Relaxed structures from a DFT study of Zr on Si's site at the coherent twin boundary on (111) in SiC (F-43m)

They can include metastable forms and reference structures, such as a clean host or a free molecule. Learned potentials proposed many of the starting structures, and made any amorphous part.

A guest at one site (C168Si167Zr), relaxed in r2SCAN:
336
Lattice="9.2414 -5.3355 0 0 10.671 0 0 0 35.2273" pbc="T T T"
C 7.678 -2.654 1.839
C 4.644 2.682 1.839
C 1.54 7.978 1.839
C 0.001 0.001 1.869
C 3.079 0.001 1.869
C 6.156 0.006 1.869
C 9.24 -0.006 1.869
C 1.54 2.667 1.869
C 7.708 2.67 1.869
C 3.082 5.329 1.869
C 6.166 5.341 1.869
C 4.614 8.006 1.869
Si 6.153 -3.551 2.496
Si 9.21 -3.538 2.466
Si 4.618 -0.887 2.5
Si 7.692 -0.885 2.496
Si 3.112 1.798 2.466
Si 6.169 1.785 2.496
Si 1.54 4.444 2.5
Si 7.704 4.449 2.5
Si 4.63 4.451 2.496
Si 0.001 7.105 2.496
Si 3.079 7.105 2.496
Si 1.54 9.746 2.466
C 9.065 -3.455 4.315
C 3.257 1.881 4.315
C 1.54 9.579 4.315
C 4.614 -0.885 4.391
C 7.676 -0.865 4.389
C 9.234 1.746 4.389
C 6.193 1.789 4.389
C 1.54 4.44 4.391
C 4.645 4.47 4.389
C 7.707 4.451 4.391
C 3.088 7.082 4.389
C 6.128 7.125 4.389
Si 6.153 -1.773 5.021
Si 9.209 -1.745 5.014
Zr 1.54 0.89 5.028
Si 4.665 0.902 5.014
Si 7.701 0.89 5.021
Si 9.229 3.513 5.014
Si 3.113 3.591 5.014
Si 6.168 3.562 5.021
Si 1.54 6.217 5.021
Si 4.621 6.226 5.021
Si 7.656 6.237 5.014
Si 3.092 8.849 5.014
C 7.701 -4.445 6.912
C 3.079 -1.777 6.912
C 6.16 -1.777 6.912
C 4.62 0.891 6.912
C 7.701 0.89 6.911
C -0.001 3.557 6.912
C 3.08 3.557 6.912
C 6.161 3.558 6.912
C 1.54 6.225 6.912
C 4.62 6.226 6.912
C 0 8.894 6.912
C 1.54 0.89 7.139
Si 4.621 -2.669 7.548
Si 7.7 -2.667 7.549
Si 6.163 0.001 7.548
Si 9.24 0.003 7.548
Si 4.621 2.669 7.549
Si 7.7 2.667 7.548
Si 3.081 5.338 7.548
Si 6.158 5.337 7.548
Si 1.54 8.004 7.549
Si 3.097 -0.009 7.594
Si 1.54 2.688 7.594
Si 9.224 5.327 7.594
C 4.622 -2.669 9.442
C 7.703 -2.668 9.444
C 6.163 0 9.442
C 9.24 0.003 9.442
C 4.618 2.668 9.444
C 7.699 2.667 9.442
C 3.081 5.339 9.442
C 6.158 5.336 9.442
C 1.54 8.007 9.444
C 3.098 -0.01 9.477
C 1.54 2.69 9.477
C 9.223 5.326 9.477
Si 6.161 -1.778 10.069
Si 9.237 -1.77 10.082
Si 1.54 0.89 10.07
Si 4.628 0.89 10.082
Si 7.701 0.89 10.069
Si 3.084 3.565 10.082
Si 6.16 3.557 10.069
Si 9.236 3.551 10.082
Si 1.54 6.227 10.069
Si 4.62 6.226 10.069
Si 7.693 6.225 10.082
Si 3.084 8.887 10.082
C 7.697 -4.443 11.964
C 6.159 -1.777 11.956
C 9.237 -1.775 11.964
C 1.54 0.89 11.959
C 4.624 0.892 11.964
C 7.701 0.89 11.956
C 3.084 3.56 11.964
C 6.161 3.558 11.956
C 1.54 6.224 11.956
C 4.62 6.226 11.956
C -0.001 8.889 11.964
C 3.08 8.889 11.964
Si 6.158 -3.555 12.588
Si 9.24 -3.556 12.587
Si 1.54 -0.889 12.587
Si 4.62 -0.889 12.587
Si 7.698 -0.887 12.588
Si 3.08 1.78 12.587
Si 6.163 1.781 12.588
Si 1.54 4.447 12.587
Si 4.623 4.448 12.588
Si 7.701 4.447 12.587
Si 0 7.112 12.588
Si 3.08 7.112 12.588
C 6.159 -3.556 14.473
C 1.54 -0.889 14.473
C 4.62 -0.889 14.473
C 7.699 -0.888 14.473
C -0.001 1.779 14.473
C 3.08 1.779 14.473
C 6.162 1.78 14.473
C 1.54 4.447 14.473
C 4.622 4.448 14.473
C 7.701 4.447 14.473
C 0 7.113 14.473
C 3.08 7.113 14.473
Si 4.619 -2.667 15.1
Si 7.7 -2.667 15.099
Si 0 0.001 15.099
Si 3.08 0.001 15.099
Si 6.16 0.001 15.1
Si 1.54 2.668 15.099
Si 4.621 2.669 15.099
Si 7.701 2.668 15.1
Si -0.001 5.335 15.1
Si 3.08 5.335 15.1
Si 6.161 5.337 15.1
Si 1.54 8.003 15.099
C 4.62 -2.667 16.985
C 7.701 -2.667 16.985
C 0 0 16.985
C 3.08 0 16.985
C 6.16 0.001 16.985
C 1.54 2.668 16.985
C 4.621 2.668 16.985
C 7.701 2.668 16.985
C 0 5.335 16.985
C 3.08 5.335 16.985
C 6.161 5.336 16.985
C 1.54 8.003 16.985
Si 7.701 -4.446 17.612
Si 3.08 -1.778 17.612
Si 6.16 -1.778 17.611
Si 1.54 0.89 17.611
Si 4.62 0.89 17.612
Si 7.701 0.89 17.612
Si 0 3.557 17.612
Si 3.08 3.557 17.612
Si 6.161 3.557 17.611
Si 1.54 6.225 17.611
Si 4.62 6.225 17.612
Si 0 8.893 17.612
C 7.701 -4.446 19.497
C 3.08 -1.778 19.497
C 6.161 -1.778 19.497
C 1.54 0.889 19.497
C 4.621 0.889 19.497
C 7.701 0.889 19.497
C 0 3.557 19.497
C 3.08 3.557 19.497
C 6.161 3.557 19.497
C 1.54 6.225 19.497
C 4.621 6.225 19.497
C 0 8.893 19.497
Si 6.161 -3.557 20.124
Si 1.54 -0.889 20.124
Si 4.621 -0.889 20.124
Si 7.701 -0.889 20.124
Si 0 1.779 20.124
Si 3.08 1.779 20.124
Si 6.161 1.779 20.124
Si 1.54 4.446 20.124
Si 4.621 4.446 20.124
Si 7.701 4.446 20.124
Si 0 7.114 20.124
Si 3.08 7.114 20.124
C 6.161 -3.557 22.009
C 1.54 -0.889 22.009
C 4.621 -0.889 22.009
C 7.701 -0.889 22.009
C 0 1.778 22.009
C 3.081 1.778 22.009
C 6.161 1.778 22.009
C 1.54 4.446 22.009
C 4.621 4.446 22.009
C 7.701 4.446 22.009
C 0 7.114 22.009
C 3.081 7.114 22.009
Si 4.621 -2.668 22.635
Si 7.701 -2.668 22.635
Si 0 0 22.635
Si 3.081 0 22.635
Si 6.161 0 22.635
Si 1.54 2.668 22.635
Si 4.621 2.668 22.635
Si 7.701 2.668 22.635
Si 0 5.335 22.635
Si 3.081 5.335 22.635
Si 6.161 5.335 22.635
Si 1.54 8.003 22.635
C 4.621 -2.668 24.52
C 7.701 -2.668 24.52
C 0 0 24.52
C 3.081 0 24.52
C 6.161 0 24.52
C 1.541 2.668 24.52
C 4.621 2.668 24.52
C 7.701 2.668 24.52
C 0 5.335 24.52
C 3.081 5.335 24.52
C 6.161 5.335 24.52
C 1.541 8.003 24.52
Si 7.701 -4.446 25.152
Si 3.081 -1.779 25.152
Si 6.161 -1.779 25.152
Si 1.541 0.889 25.151
Si 4.621 0.889 25.152
Si 7.701 0.889 25.152
Si 0 3.557 25.152
Si 3.081 3.557 25.152
Si 6.161 3.557 25.152
Si 1.541 6.225 25.152
Si 4.621 6.225 25.152
Si 0 8.892 25.152
C 7.702 -4.446 27.042
C 3.081 -1.779 27.042
C 6.161 -1.779 27.043
C 1.541 0.889 27.042
C 4.621 0.889 27.042
C 7.702 0.889 27.042
C 0 3.557 27.042
C 3.081 3.557 27.042
C 6.161 3.557 27.043
C 1.541 6.225 27.043
C 4.621 6.225 27.042
C 0.001 8.892 27.042
Si 4.621 -2.668 27.667
Si 7.702 -2.668 27.667
Si 0.001 0 27.667
Si 3.081 0 27.667
Si 6.161 0 27.667
Si 1.541 2.667 27.667
Si 4.621 2.668 27.667
Si 7.702 2.668 27.667
Si 0 5.335 27.667
Si 3.081 5.335 27.667
Si 6.161 5.336 27.667
Si 1.541 8.003 27.667
C 4.621 -2.668 29.552
C 7.701 -2.668 29.553
C 0.001 0 29.551
C 3.08 0 29.551
C 6.161 0 29.552
C 1.541 2.667 29.551
C 4.621 2.668 29.553
C 7.702 2.668 29.552
C 0 5.335 29.552
C 3.081 5.335 29.552
C 6.161 5.336 29.552
C 1.541 8.003 29.553
Si 6.161 -3.557 30.18
Si 1.541 -0.889 30.179
Si 4.62 -0.889 30.178
Si 7.701 -0.889 30.18
Si 0.001 1.778 30.179
Si 3.081 1.778 30.179
Si 6.162 1.779 30.18
Si 1.541 4.445 30.178
Si 4.621 4.447 30.18
Si 7.702 4.447 30.178
Si 0 7.114 30.18
Si 3.081 7.114 30.18
C 6.161 -3.556 32.066
C 1.541 -0.889 32.065
C 4.619 -0.888 32.062
C 7.701 -0.889 32.066
C 0.001 1.779 32.065
C 3.081 1.779 32.065
C 6.162 1.779 32.066
C 1.541 4.444 32.062
C 4.622 4.447 32.066
C 7.703 4.448 32.062
C 0 7.113 32.066
C 3.081 7.114 32.066
Si 7.702 -4.446 32.691
Si 3.081 -1.778 32.691
Si 6.158 -1.776 32.689
Si 1.541 0.89 32.692
Si 4.621 0.89 32.691
Si 7.702 0.89 32.694
Si 0 3.557 32.691
Si 3.081 3.557 32.691
Si 6.165 3.559 32.689
Si 1.541 6.221 32.689
Si 4.621 6.225 32.694
Si 0 8.893 32.691
C 7.702 -4.444 34.577
C 3.079 -1.779 34.577
C 6.153 -1.773 34.572
C 9.24 -1.779 34.577
C 1.54 0.89 34.58
C 4.621 0.891 34.577
C 7.701 0.89 34.582
C 3.082 3.556 34.577
C 6.169 3.562 34.572
C 1.54 6.216 34.572
C 4.621 6.225 34.582
C 0.002 8.892 34.577
Si 4.618 -2.666 35.207
Si 7.691 -2.661 35.193
Si 0 0 35.205
Si 3.081 0 35.205
Si 6.158 0.003 35.207
Si 1.54 2.668 35.205
Si 4.631 2.674 35.193
Si 7.705 2.67 35.207
Si 0 5.333 35.207
Si 3.081 5.333 35.207
Si 6.164 5.338 35.207
Si 1.54 7.992 35.193

A guest at one site (C168Si167Zr), relaxed in r2SCAN:
336
Lattice="9.2414 -5.3355 0 0 10.671 0 0 0 35.2273" pbc="T T T"
C 4.622 -2.668 1.87
C 7.703 -2.668 1.87
C 0.001 0 1.872
C 3.081 0 1.872
C 6.162 0 1.872
C 1.541 2.667 1.872
C 4.622 2.667 1.872
C 7.702 2.667 1.87
C 0.001 5.335 1.87
C 3.081 5.335 1.872
C 6.162 5.335 1.87
C 1.541 8.003 1.87
Si 6.162 -3.557 2.495
Si 1.541 -0.889 2.498
Si 4.622 -0.889 2.498
Si 7.703 -0.89 2.497
Si 0.001 1.778 2.498
Si 3.081 1.778 2.499
Si 6.162 1.778 2.498
Si 1.541 4.446 2.498
Si 4.622 4.446 2.498
Si 7.702 4.446 2.497
Si 0.001 7.114 2.495
Si 3.081 7.114 2.497
C 6.162 -3.557 4.378
C 1.541 -0.89 4.385
C 4.622 -0.89 4.385
C 7.703 -0.89 4.383
C 0.001 1.778 4.385
C 3.081 1.778 4.386
C 6.162 1.778 4.385
C 1.541 4.446 4.385
C 4.622 4.446 4.385
C 7.701 4.446 4.383
C 0.001 7.114 4.378
C 3.081 7.115 4.383
Si 7.7 -4.446 5.007
Si 3.081 -1.779 5.011
Si 6.163 -1.781 5.007
Si 1.541 0.889 5.012
Si 4.622 0.889 5.012
Si 7.704 0.89 5.007
Si 0.001 3.557 5.011
Si 3.081 3.557 5.012
Si 6.162 3.557 5.011
Si 1.539 6.226 5.007
Si 4.623 6.226 5.007
Si 0 8.89 5.007
C 3.081 -1.778 6.898
C 6.164 -1.783 6.891
C 1.538 0.888 6.898
C 4.624 0.888 6.898
C 7.707 0.889 6.891
C 0.001 3.557 6.898
C 3.081 3.56 6.898
C 6.161 3.557 6.898
C 9.24 3.552 6.891
C 1.538 6.229 6.891
C 4.624 6.229 6.891
C 7.697 6.225 6.891
Si 4.623 -2.665 7.529
Si 7.703 -2.67 7.529
Si 3.081 -0.001 7.529
Si 6.172 -0.006 7.516
Si 1.54 2.668 7.529
Si 4.622 2.668 7.529
Si 7.7 2.665 7.529
Si 0.003 5.336 7.529
Si 3.081 5.348 7.516
Si 6.159 5.336 7.529
Si 9.231 5.329 7.516
Si 1.539 8.006 7.529
C 4.624 -2.661 9.423
C 7.706 -2.674 9.423
C 3.081 0.002 9.425
C 6.185 -0.014 9.395
C 1.542 2.667 9.425
C 4.62 2.667 9.425
C 7.697 2.662 9.423
C 0.008 5.335 9.423
C 6.154 5.335 9.423
C 9.218 5.322 9.395
C 3.081 5.363 9.395
C 1.538 8.01 9.423
Si 6.171 -1.783 10.05
Si 1.508 0.87 10.02
Si 4.654 0.87 10.02
Si 7.71 0.883 10.05
Si 3.081 3.594 10.02
Si 9.232 3.553 10.05
Si 1.541 6.235 10.05
Si 4.62 6.235 10.05
Si 7.693 6.219 10.05
Si 3.081 -1.776 10.052
Si 0.003 3.556 10.052
Si 6.159 3.556 10.052
C 3.081 -1.771 11.942
C 6.186 -1.802 11.942
C 1.363 0.787 11.868
C 4.798 0.787 11.869
C 7.734 0.879 11.942
C 9.217 3.534 11.942
C 0.006 3.553 11.942
C 6.155 3.553 11.942
C 3.081 3.762 11.869
C 7.669 6.215 11.942
C 1.532 6.258 11.942
C 4.629 6.258 11.942
Si 6.161 -3.557 12.575
Si 9.197 -3.569 12.567
Si 4.653 -0.922 12.567
Si 7.709 -0.894 12.573
Zr 3.081 1.778 12.578
Si 6.206 1.767 12.567
Si 7.694 4.442 12.573
Si 1.528 4.491 12.567
Si 4.633 4.491 12.567
Si 0 7.114 12.575
Si 3.081 7.123 12.573
Si 1.508 9.749 12.567
C 6.161 -3.557 14.467
C 1.541 -0.889 14.465
C 4.62 -0.889 14.465
C 7.701 -0.889 14.464
C 0 1.779 14.465
C 6.161 1.779 14.465
C 1.54 4.446 14.465
C 4.621 4.446 14.465
C 7.701 4.446 14.464
C 0 7.114 14.467
C 3.08 7.114 14.464
C 3.08 1.778 14.691
Si 7.699 -2.667 15.097
Si 0 0 15.095
Si 3.08 -0.019 15.143
Si 6.161 0 15.095
Si 9.239 0.001 15.097
Si 1.524 2.677 15.143
Si 4.637 2.677 15.143
Si 7.703 2.669 15.097
Si 3.081 5.335 15.095
Si 6.163 5.336 15.097
Si 1.54 8.001 15.097
Si 4.62 8.001 15.097
C 7.699 -2.666 16.987
C 0.001 0.001 16.985
C 3.08 -0.021 17.021
C 6.16 0.001 16.985
C 9.238 0 16.987
C 1.522 2.678 17.021
C 4.639 2.678 17.021
C 7.703 2.67 16.987
C 3.08 5.334 16.985
C 6.164 5.336 16.987
C 1.541 8 16.987
C 4.62 8 16.987
Si 7.703 -4.444 17.614
Si 6.158 -1.778 17.614
Si 9.231 -1.772 17.631
Si 1.538 0.888 17.626
Si 4.623 0.888 17.626
Si 7.7 0.891 17.614
Si 3.08 3.559 17.626
Si 6.172 3.563 17.631
Si 1.539 6.222 17.614
Si 4.622 6.222 17.614
Si 0.003 8.893 17.614
Si 3.08 8.88 17.631
C 7.703 -4.445 19.502
C 6.159 -1.778 19.502
C 9.235 -1.775 19.513
C 1.539 0.888 19.51
C 4.622 0.888 19.51
C 7.7 0.89 19.502
C 3.081 3.558 19.51
C 6.168 3.561 19.514
C 1.54 6.223 19.502
C 4.621 6.223 19.502
C 0.002 8.893 19.502
C 3.081 8.885 19.513
Si 6.161 -3.557 20.129
Si 9.24 -3.556 20.134
Si 4.62 -0.891 20.134
Si 7.697 -0.887 20.135
Si 3.081 1.778 20.134
Si 6.162 1.78 20.134
Si 1.538 4.446 20.134
Si 4.623 4.446 20.134
Si 7.706 4.448 20.135
Si 0 7.114 20.129
Si 3.081 7.109 20.134
Si 1.541 9.78 20.134
C 6.161 -3.557 22.016
C 1.541 -0.89 22.019
C 4.621 -0.89 22.019
C 7.699 -0.888 22.02
C 0 1.779 22.019
C 3.081 1.778 22.019
C 6.162 1.779 22.019
C 1.54 4.446 22.019
C 4.622 4.446 22.019
C 7.704 4.447 22.02
C 0 7.114 22.016
C 3.081 7.111 22.02
Si 7.701 -2.668 22.644
Si 0.001 0 22.646
Si 3.081 -0.001 22.645
Si 6.16 0 22.646
Si 1.54 2.668 22.645
Si 4.621 2.668 22.645
Si 7.702 2.668 22.644
Si -0.001 5.336 22.644
Si 3.081 5.334 22.646
Si 6.162 5.336 22.644
Si 1.541 8.002 22.644
Si 4.621 8.002 22.644
C 4.621 -2.669 24.53
C 7.701 -2.668 24.53
C 0.001 0 24.531
C 3.081 -0.001 24.53
C 6.161 0 24.531
C 1.541 2.667 24.53
C 4.621 2.667 24.53
C 7.702 2.668 24.53
C 0 5.335 24.53
C 3.081 5.334 24.531
C 6.162 5.335 24.53
C 1.541 8.002 24.53
Si 7.702 -4.446 25.161
Si 3.081 -1.779 25.161
Si 6.161 -1.779 25.161
Si 1.541 0.889 25.162
Si 4.621 0.889 25.162
Si 7.702 0.889 25.161
Si 0 3.557 25.161
Si 3.081 3.556 25.162
Si 6.162 3.557 25.161
Si 1.541 6.224 25.161
Si 4.621 6.224 25.161
Si 0.001 8.892 25.161
C 7.702 -4.447 27.052
C 3.081 -1.779 27.052
C 6.162 -1.779 27.052
C 1.541 0.889 27.052
C 4.621 0.889 27.052
C 7.702 0.889 27.052
C 0.001 3.557 27.052
C 3.081 3.556 27.052
C 6.162 3.557 27.052
C 1.541 6.224 27.052
C 4.622 6.224 27.052
C 0.001 8.892 27.052
Si 4.622 -2.668 27.677
Si 7.702 -2.668 27.677
Si 0.001 0 27.677
Si 3.081 -0.001 27.677
Si 6.162 0 27.677
Si 1.541 2.667 27.677
Si 4.622 2.667 27.677
Si 7.702 2.667 27.677
Si 0.001 5.335 27.677
Si 3.081 5.335 27.677
Si 6.162 5.335 27.677
Si 1.541 8.003 27.677
C 4.622 -2.668 29.562
C 7.702 -2.668 29.562
C 0.001 -0.001 29.562
C 3.081 -0.001 29.562
C 6.162 -0.001 29.562
C 1.541 2.667 29.562
C 4.622 2.667 29.562
C 7.702 2.667 29.562
C 0.001 5.335 29.562
C 3.081 5.335 29.562
C 6.162 5.335 29.562
C 1.541 8.003 29.562
Si 6.162 -3.557 30.189
Si 1.541 -0.89 30.189
Si 4.622 -0.89 30.189
Si 7.702 -0.89 30.189
Si 0.001 1.778 30.189
Si 3.082 1.778 30.189
Si 6.162 1.778 30.189
Si 1.541 4.446 30.189
Si 4.622 4.446 30.189
Si 7.702 4.446 30.189
Si 0.001 7.114 30.189
Si 3.082 7.114 30.189
C 6.162 -3.557 32.074
C 1.541 -0.89 32.074
C 4.622 -0.89 32.074
C 7.702 -0.89 32.074
C 0.001 1.778 32.074
C 3.082 1.778 32.074
C 6.162 1.778 32.074
C 1.541 4.446 32.074
C 4.622 4.446 32.074
C 7.702 4.446 32.074
C 0.001 7.114 32.074
C 3.082 7.114 32.074
Si 7.702 -4.447 32.701
Si 3.082 -1.779 32.701
Si 6.162 -1.779 32.701
Si 1.541 0.889 32.701
Si 4.622 0.889 32.701
Si 7.702 0.889 32.701
Si 0.001 3.557 32.701
Si 3.082 3.557 32.701
Si 6.162 3.557 32.701
Si 1.541 6.224 32.701
Si 4.622 6.224 32.701
Si 0.001 8.892 32.701
C 7.702 -4.447 34.586
C 3.082 -1.779 34.586
C 6.162 -1.779 34.586
C 1.541 0.889 34.587
C 4.622 0.889 34.587
C 7.702 0.889 34.586
C 0.001 3.556 34.586
C 3.082 3.557 34.587
C 6.162 3.556 34.586
C 1.541 6.225 34.586
C 4.622 6.225 34.586
C 0.001 8.892 34.586
Si 4.622 -2.668 35.212
Si 7.703 -2.668 35.212
Si 0.001 0 35.213
Si 3.082 0 35.213
Si 6.162 0 35.213
Si 1.541 2.667 35.213
Si 4.622 2.667 35.213
Si 7.702 2.667 35.212
Si 0.001 5.335 35.212
Si 3.082 5.335 35.213
Si 6.162 5.335 35.212
Si 1.542 8.003 35.212
